Crystal record: Li2BeZnSb2 (P-4m2)

This crystal was derived from Li2MgZnSb2 (P-4m2; itself a constructed crystal) by replacing Mg by Be.

The geometry is from r2SCAN (VASP, 520 eV cutoff) under symmetry constraints. Single-point runs followed with the hybrid HSE06 (VASP).

Computing times, on virtual CPUs of a shared Intel Xeon server
Method | k-points | One run
r2SCAN (VASP) | 6×6×4 | not given
r2SCAN+D3(BJ) (GPAW) | 6×6×4 | 4.6 min on 2 CPUs
DSH (VASP) | 4×4×3 | not given
HSE06 (VASP) | 4×4×3 | not given
One run is the wall time to compute the 6-atom cell from scratch, at fixed geometry with those k-points, plus any analysis of its bands, orbitals and charges, which differs between methods. One run of DSH (VASP) leaves out the run for its permittivity.

Spin-orbit coupling is left out of the properties listed below, though the crystal holds Sb. For the thermal conductivity, force constants were fitted to randomly displaced supercells, with k-meshes of their own, for the phonons' Boltzmann equation with three-phonon, four-phonon and isotope scattering. The crystal is perfect, ordered and at its 0 K volume, and conduction and scattering by electrons are left out. With r2SCAN or PBEsol, half of about 90 measured crystals came within a fifth and nine in ten within a factor of 2, not counting the softest and most anharmonic, for which no value is given. Where no program gave Born charges under r2SCAN, PBEsol's were used, which in eleven tests changed a value by up to 4%. A random alloy can conduct several times less than an ordered one, and tens of times less if its masses differ widely. A learned potential lacks long-range dipole forces, and is typically 10 to 25% from DFT.

Method | Band gap (eV) | Formation energy (eV/atom) | Volume per atom (Å³) | Mean lattice thermal conductivity at 300 K (W/(m K))
r2SCAN | 1.15 | −0.343 | 19.78 | 5.32
HSE06 | 1.33 | n/a | n/a | n/a

In r2SCAN the valence edge is mainly Sb p. The machine-learned potential PET-OMat-S disagrees on the mean lattice thermal conductivity at 300 K, giving 3.24 W/(m K). SOGGA typically makes a semiconductor's gap 1.2 eV too narrow. SOGGA in the program VASP disagrees on the band gap, giving 0.63 eV.

At 0 K, PBEsol in the program VASP finds no imaginary vibration at the zone centre.

Tetragonal, P-4m2 (No. 115), with a = 4.379 Å, c = 6.188 Å
Li 1a (0, 0, 0), 1c (1/2, 1/2, 1/2)
Be 1b (1/2, 1/2, 0)
Zn 1d (0, 0, 1/2)
Sb 2g (0, 1/2, 0.237)